Relaxed surfaces of SrBiSbO6 (P312)

Miller indices refer to the conventional cell with roughly a = 5.4 Å, c = 5.4 Å. A slab's termination, or an adsorbate's site, needn't be the most stable one. Unless it was free, the lattice is the bulk crystal's, which may come from another functional.

A (0001) slab (6 Bi, 36 O, 6 Sb and 6 Sr atoms), relaxed in r2SCAN:
54
Lattice="5.4341 0 0 0 9.4122 0 0 0 31.5211" pbc="T T F"
Sr 0.073 9.384 8.194
O 1.67 2.714 9.111
O 2.165 0.034 9.194
O 4.344 1.711 9.215
O 4.771 4.805 9.235
O 1.552 6.629 9.19
O 4.444 7.631 9.29
Bi 0.02 3.179 10.294
Sb 2.711 1.585 10.36
Sb 0.005 6.261 10.377
Bi 2.698 7.805 10.448
O 3.683 2.927 11.45
O 3.388 0.079 11.507
O 1.053 1.72 11.472
O 0.756 4.779 11.487
O 3.803 6.403 11.537
O 0.914 7.637 11.552
Sr 5.424 0.044 13.081
Sr 2.728 4.663 13.068
O 2.033 0.072 14.623
O 4.337 1.743 14.63
O 1.742 2.902 14.633
O 4.75 4.777 14.63
O 1.661 6.416 14.624
O 4.498 7.629 14.622
Sb 0.014 6.276 15.749
Bi 2.729 7.845 15.745
Sb 2.703 1.57 15.772
Bi 5.422 3.139 15.776
O 3.401 0.071 16.891
O 1.057 1.71 16.897
O 3.653 2.923 16.899
O 0.684 4.778 16.898
O 3.815 6.449 16.891
O 0.975 7.608 16.889
Sr 2.727 4.75 18.44
Sr 5.423 9.369 18.454
O 1.961 0.072 20.035
O 4.348 1.697 19.984
O 1.803 2.931 19.969
O 4.763 4.785 20.014
O 1.664 6.426 20.049
O 4.468 7.633 20.072
Sb 2.712 1.555 21.145
Bi 0.019 3.099 21.073
Sb 0.006 6.291 21.161
Bi 2.697 7.886 21.227
O 3.707 2.925 22.231
O 3.38 0.099 22.286
O 1.165 1.923 22.331
O 0.552 4.74 22.327
O 3.807 6.417 22.306
O 1.047 7.42 22.41
Sr 2.644 4.678 23.327

A (0001) slab (3 Bi, 18 O, 3 Sb and 3 Sr atoms), relaxed in r2SCAN with the first 9 atoms held:
27
Lattice="5.4341 0 0 -2.7171 4.7061 0 0 0 29.9675" pbc="T T F"
Sr 0 0 13.074
O 2.031 0.07 14.627
O 4.358 1.724 14.627
O 1.762 2.912 14.627
Sb 2.717 1.569 15.761
Bi 0 3.137 15.761
O 3.403 0.07 16.894
O 1.076 1.724 16.894
O 3.672 2.912 16.894
Sr 0 0 8.746
O 2.371 0.02 8.97
O 4.232 2.043 8.97
O 1.549 2.643 8.97
Sb 2.717 1.569 10.148
Bi 0 3.137 10.414
O 3.746 0.24 11.198
O 1.052 1.342 11.198
O 3.353 3.124 11.198
Sr 0 0 18.561
O 2.071 0.051 19.964
O 4.355 1.768 19.964
O 1.725 2.887 19.964
Sb 2.717 1.569 21.11
Bi 0 3.137 21.224
O 3.45 0.099 22.209
O 1.078 1.669 22.209
O 3.624 2.938 22.209

A (10-11) slab (3 Bi, 18 O, 3 Sb and 3 Sr atoms), relaxed in r2SCAN with the first 9 atoms held:
27
Lattice="5.4341 0 0 2.7171 7.1431 0 0 0 24.8672" pbc="T T F"
O 1.762 3.087 11.24
O 6.12 6.021 11.331
Bi 5.434 4.088 11.817
O 4.358 2.305 12.134
Sr 0 0 12.407
O 3.672 4.792 12.734
Sb 2.717 3.055 12.997
O 2.031 1.215 13.378
O 6.511 4.01 13.627
O 6.016 1.98 7.814
O 4.387 6.154 7.757
Bi 5.486 0.181 8.399
O 7.098 5.503 8.557
Sr 2.606 3.112 8.894
O 3.598 0.788 9.165
Sb 5.422 6.157 9.444
O 4.776 4.29 9.828
O 3.807 7.107 10.179
O 7.125 7.084 14.641
O 3.385 2.935 14.885
Bi 2.695 0.995 15.382
O 4.391 6.29 15.652
Sr 5.579 4.055 15.955
O 0.9 1.551 16.336
Sb 8.06 6.922 16.344
O 2.097 5.261 16.99
O 3.859 0.884 17.089

A (2-1-12) slab (6 Bi, 36 O, 6 Sb and 6 Sr atoms), relaxed in r2SCAN:
54
Lattice="7.6424 0 0 0 9.4122 0 0 0 27.5281" pbc="T T F"
O 5.409 4.637 7.838
O 7.631 2.93 8.63
O 0.093 6.57 8.647
Sr 1.751 4.656 9.044
Bi 5.849 6.252 9.092
O 3.874 2.961 9.249
Sb 5.876 3.231 9.169
O 3.752 6.483 9.365
O 3.308 9.333 9.585
O 5.841 1.701 10.438
O 6.051 4.684 10.477
O 5.724 7.834 10.477
Bi 3.756 1.539 10.798
Sb 3.752 7.858 10.824
Sr 0.005 9.411 10.904
O 1.795 7.631 11.208
O 1.713 1.828 11.288
O 1.583 4.631 11.519
O 4.059 9.342 12.128
O 3.921 6.526 12.326
O 3.835 2.944 12.397
Sb 1.889 3.123 12.794
Bi 1.883 6.273 12.804
Sr 5.632 4.704 12.934
O 7.566 2.996 13.177
O 7.476 6.477 13.27
O 7.26 9.332 13.438
O 2.229 4.626 14.09
O 2.013 1.771 14.258
O 1.922 7.702 14.351
Sr 3.857 9.41 14.594
Bi 7.606 1.567 14.724
Sb 7.6 7.83 14.735
O 5.654 7.65 15.131
O 5.568 1.82 15.202
O 5.43 4.636 15.4
O 0.264 9.337 16.01
O 0.134 6.534 16.24
O 0.052 2.925 16.32
Sr 1.842 4.705 16.624
Sb 5.737 3.152 16.704
Bi 5.733 6.246 16.73
O 3.765 3.128 17.051
O 3.648 6.407 17.09
O 3.437 9.39 17.051
O 6.181 4.626 17.943
O 5.737 1.777 18.163
O 5.614 7.667 18.279
Bi 3.64 1.546 18.436
Sb 3.613 7.938 18.36
Sr 0.096 9.362 18.484
O 1.754 1.864 18.881
O 1.858 7.636 18.898
O 4.08 9.343 19.69

A (11-22) slab (6 Bi, 36 O, 6 Sb and 6 Sr atoms), relaxed in r2SCAN:
54
Lattice="7.6424 0 0 0 9.4122 0 0 0 25.5999" pbc="T T F"
O 6.732 0.039 7.544
O 6.163 2.599 7.92
O 1.496 2.866 7.941
O 1.716 6.515 7.95
O 6.112 6.663 7.977
Sr 4.077 0.022 8.186
Sb 0.216 1.566 8.24
Bi 0.245 7.778 8.178
O 1.546 0.065 8.356
O 4.476 4.804 9.564
Sr 1.947 4.642 9.662
O 4.277 7.669 9.814
O 4.176 1.72 9.885
Bi 5.747 3.149 9.879
Sb 5.754 6.312 9.894
O 7.347 1.699 10.121
O 7.048 4.792 10.154
O 7.253 7.653 10.152
O 2.529 0.077 11.531
O 2.357 2.928 11.685
O 2.253 6.434 11.788
Sb 3.819 1.572 11.852
O 5.301 2.919 11.923
O 5.377 6.432 11.853
Bi 3.809 7.847 11.87
Sr 7.631 9.402 11.952
O 5.104 0.074 12.156
O 0.607 4.78 13.444
Sr 5.722 4.695 13.648
O 0.333 1.726 13.747
Bi 1.901 3.141 13.729
Sb 1.892 6.278 13.748
O 0.409 7.625 13.677
O 3.457 1.728 13.812
O 3.354 7.634 13.915
O 3.181 4.783 14.069
O 6.305 0.086 15.446
O 6.1 2.947 15.448
O 6.006 6.405 15.479
Sb 7.599 1.606 15.706
O 1.534 6.426 15.715
Bi 7.606 7.856 15.721
O 1.433 2.963 15.785
Sr 3.763 9.348 15.938
O 1.234 0.098 16.036
O 4.165 4.771 17.243
Bi 5.465 3.071 17.422
Sr 1.634 4.728 17.414
Sb 5.494 6.272 17.36
O 3.995 1.809 17.65
O 7.241 1.957 17.623
O 7.19 7.305 17.679
O 4.214 7.572 17.659
O 6.621 4.746 18.056
